Relaxed point defects in HfZr3C4 (Pm-3m)

Each is one defect in a periodic cell, named by the atoms that it adds and removes. Nearby atoms may have rearranged, and its site needn't be the most stable one. Unless it was free, the lattice is the bulk crystal's, which may come from another functional.

Sr in place of one C atom (C31Hf8SrZr24), relaxed in r2SCAN:
64
Lattice="9.3877 0 0 0 9.3877 0 0 0 9.3877" pbc="T T T"
C 2.347 0.011 0.01
C 0.012 2.346 0.01
C 4.686 2.342 0.024
C 2.344 4.684 0.024
Hf 4.685 4.683 0.014
C 0.012 0.01 2.345
C 4.687 0.024 2.342
Zr 5.09 2.299 2.3
C 7.136 2.333 2.333
Zr 9.204 2.323 2.324
C 4.646 4.643 2.342
C 0.025 4.685 2.342
Zr 7.062 4.736 2.343
Zr 2.3 5.086 2.301
C 7.032 7.03 2.343
C 2.335 7.132 2.334
Zr 4.737 7.06 2.343
Zr 9.328 7.063 2.342
Zr 2.324 9.2 2.324
Zr 7.065 9.326 2.341
Sr 2.587 2.58 2.571
C 4.647 2.342 4.643
C 2.344 4.645 4.644
C 2.344 0.024 4.684
Hf 4.685 0.014 4.683
C 0.025 2.343 4.684
Zr 7.062 2.344 4.736
Hf 0.015 4.684 4.684
Hf 4.67 4.668 4.668
C 7.041 4.687 4.687
C 4.689 7.04 4.687
Zr 7.032 7.031 4.698
C 9.383 7.041 4.694
Zr 2.345 7.06 4.736
C 7.043 9.382 4.694
Hf 9.383 9.382 4.698
Zr 2.301 2.301 5.081
C 7.032 2.344 7.03
C 4.689 4.687 7.039
Zr 7.033 4.699 7.031
C 9.384 4.695 7.04
C 2.345 7.03 7.03
Zr 4.7 7.031 7.031
C 7.032 7.031 7.03
Zr 9.372 7.031 7.031
C 4.696 9.382 7.04
Zr 7.033 9.371 7.031
C 9.377 9.375 7.043
C 2.335 2.334 7.128
Zr 4.737 2.344 7.058
Zr 9.329 2.342 7.061
Zr 2.345 4.736 7.058
Zr 2.343 9.327 7.061
Zr 2.324 2.323 9.196
Zr 7.065 2.342 9.326
Zr 2.343 7.063 9.326
C 7.043 4.694 9.382
Hf 9.384 4.698 9.381
C 4.695 7.041 9.382
Zr 7.033 7.031 9.371
C 9.377 7.043 9.374
Hf 4.699 9.383 9.382
C 7.045 9.375 9.374
Hf 9.374 9.373 9.372

Nb in place of one Hf atom (C32Hf7NbZr24), relaxed in r2SCAN:
64
Lattice="9.3877 0 0 0 9.3877 0 0 0 9.3877" pbc="T T T"
Nb 0.006 0.002 0.001
C 2.313 0.002 0.001
Hf 4.698 0.002 0.001
C 7.08 0.002 0.001
C 0.004 2.313 0.001
Zr 2.348 2.347 0.001
C 4.697 2.345 0.001
Zr 7.048 2.346 0.001
Hf 0.003 4.696 0.001
C 2.347 4.696 0.001
Hf 4.698 4.696 0.001
C 7.048 4.696 0.001
Zr 2.348 7.045 0.001
C 4.697 7.047 0.001
Zr 7.047 7.046 0.001
C 0.004 7.08 0.001
C 0.004 0.002 2.312
Zr 2.348 0.002 2.346
C 4.697 0.002 2.344
Zr 7.047 0.002 2.345
Zr 0.004 2.346 2.346
C 2.349 2.347 2.346
Zr 4.697 2.349 2.349
C 7.048 2.346 2.346
C 0.004 4.696 2.345
Zr 2.351 4.696 2.349
C 4.698 4.696 2.347
Zr 7.044 4.696 2.349
Zr 0.004 7.046 2.346
C 2.349 7.046 2.346
Zr 4.697 7.043 2.349
C 7.048 7.046 2.346
Hf 0.003 0.002 4.695
C 2.347 0.002 4.695
Hf 4.698 0.002 4.695
C 7.048 0.002 4.695
C 0.004 2.345 4.695
Zr 2.351 2.349 4.695
C 4.698 2.348 4.695
Zr 7.044 2.349 4.695
Hf 0.004 4.696 4.695
C 2.35 4.696 4.695
Hf 4.698 4.696 4.695
C 7.046 4.696 4.695
C 0.004 7.047 4.695
Zr 2.351 7.042 4.695
C 4.698 7.044 4.695
Zr 7.044 7.043 4.695
Zr 2.348 0.002 7.045
C 4.697 0.002 7.046
Zr 7.047 0.002 7.045
Zr 0.004 2.347 7.045
C 2.349 2.347 7.045
Zr 4.697 2.349 7.042
C 7.048 2.346 7.045
C 0.004 4.696 7.046
Zr 2.351 4.696 7.042
C 4.698 4.696 7.043
Zr 7.044 4.696 7.042
Zr 0.004 7.046 7.045
C 2.349 7.046 7.045
Zr 4.697 7.043 7.042
C 7.048 7.046 7.045
C 0.004 0.002 7.079

Nb in place of one Zr atom (C32Hf8NbZr23), relaxed in r2SCAN:
64
Lattice="9.3877 0 0 0 9.3877 0 0 0 9.3877" pbc="T T T"
Hf 0 0.004 0.004
C 2.343 0.004 0.004
Hf 4.694 0 0
C 7.045 0.004 0.004
C 0 2.347 0.05
Zr 2.342 2.347 0.005
C 4.694 2.347 0.004
Zr 7.046 2.347 0.005
Hf 0 4.69 0.004
C 2.343 4.69 0.004
Hf 4.694 4.694 0
C 7.045 4.69 0.004
C 0 7.041 0.004
Zr 2.347 7.041 0
C 4.694 7.041 0.001
Zr 7.041 7.041 0
C 0 0.05 2.347
Zr 2.342 0.005 2.347
C 4.694 0.004 2.347
Zr 7.046 0.005 2.347
Nb 0 2.347 2.347
C 2.297 2.347 2.347
Zr 4.694 2.347 2.347
C 7.091 2.347 2.347
C 0 4.644 2.347
Zr 2.342 4.689 2.347
C 4.694 4.69 2.347
Zr 7.046 4.689 2.347
Zr 0 7.041 2.347
C 2.343 7.041 2.347
Zr 4.694 7.041 2.347
C 7.045 7.041 2.347
C 0 2.347 4.644
Hf 0 0.004 4.69
C 2.343 0.004 4.69
Hf 4.694 0 4.694
C 7.045 0.004 4.69
Zr 2.342 2.347 4.689
C 4.694 2.347 4.69
Zr 7.046 2.347 4.689
Hf 0 4.69 4.69
C 2.343 4.69 4.69
Hf 4.694 4.694 4.694
C 7.045 4.69 4.69
C 0 7.041 4.69
Zr 2.347 7.041 4.694
C 4.694 7.041 4.693
Zr 7.041 7.041 4.694
C 0 0.004 7.041
Zr 2.347 0 7.041
C 4.694 0.001 7.041
Zr 7.041 0 7.041
Zr 0 2.347 7.041
C 2.343 2.347 7.041
Zr 4.694 2.347 7.041
C 7.045 2.347 7.041
C 0 4.69 7.041
Zr 2.347 4.694 7.041
C 4.694 4.693 7.041
Zr 7.041 4.694 7.041
Zr 0 7.041 7.041
C 2.346 7.041 7.041
Zr 4.694 7.041 7.041
C 7.042 7.041 7.041

Nb in place of one C atom (C31Hf8NbZr24), relaxed in r2SCAN:
64
Lattice="9.3877 0 0 0 9.3877 0 0 0 9.3877" pbc="T T T"
C 2.357 0.008 0.007
C 0.021 2.352 0.01
Hf 4.662 4.674 0.008
Zr 5.115 2.158 2.157
C 7.205 2.32 2.319
C 4.616 4.605 2.349
Zr 7.043 4.698 2.332
C 9.325 4.729 2.334
Zr 2.161 5.041 2.268
Zr 4.69 7.049 2.338
C 7.023 7.017 2.335
Zr 9.324 7.081 2.329
C 2.32 7.151 2.328
C 4.74 9.307 2.315
Zr 7.089 9.319 2.324
Zr 2.355 9.354 2.343
C 0.021 0.01 2.351
Zr -0.001 2.358 2.357
Nb 3.18 2.949 2.949
C 4.616 2.35 4.604
C 2.337 4.627 4.626
Hf 4.662 0.009 4.673
Zr 7.043 2.333 4.697
C 9.325 2.335 4.728
Hf 4.705 4.73 4.729
C 7.018 4.685 4.684
Hf 9.359 4.696 4.695
C 4.677 7.031 4.684
Zr 7.024 7.036 4.691
C 9.365 7.034 4.692
Zr 2.331 7.057 4.712
C 2.323 9.375 4.71
C 7.029 9.372 4.686
Hf 9.359 9.361 4.704
Zr 2.161 2.268 5.04
Zr 4.69 2.338 7.049
C 7.023 2.336 7.016
C 4.677 4.685 7.03
Zr 7.024 4.692 7.035
C 9.365 4.692 7.033
C 2.332 7.028 7.028
Zr 4.687 7.033 7.032
C 7.022 7.028 7.027
Zr 9.366 7.029 7.028
C 4.685 9.372 7.02
Zr 7.025 9.366 7.019
C 9.368 9.371 7.049
Zr 9.324 2.33 7.08
Zr 2.331 4.713 7.056
Zr 2.328 9.333 7.071
C 2.32 2.329 7.15
C 4.74 2.315 9.307
Zr 7.089 2.325 9.318
Zr 2.328 7.072 9.332
Hf 4.705 9.339 9.338
Zr 2.355 2.344 9.353
C 2.323 4.711 9.374
C 7.029 4.686 9.371
Hf 9.359 4.705 9.36
C 4.685 7.021 9.371
Zr 7.025 7.02 9.365
C 9.368 7.049 9.371
Hf 0.001 9.38 9.379
C 7.055 9.366 9.365
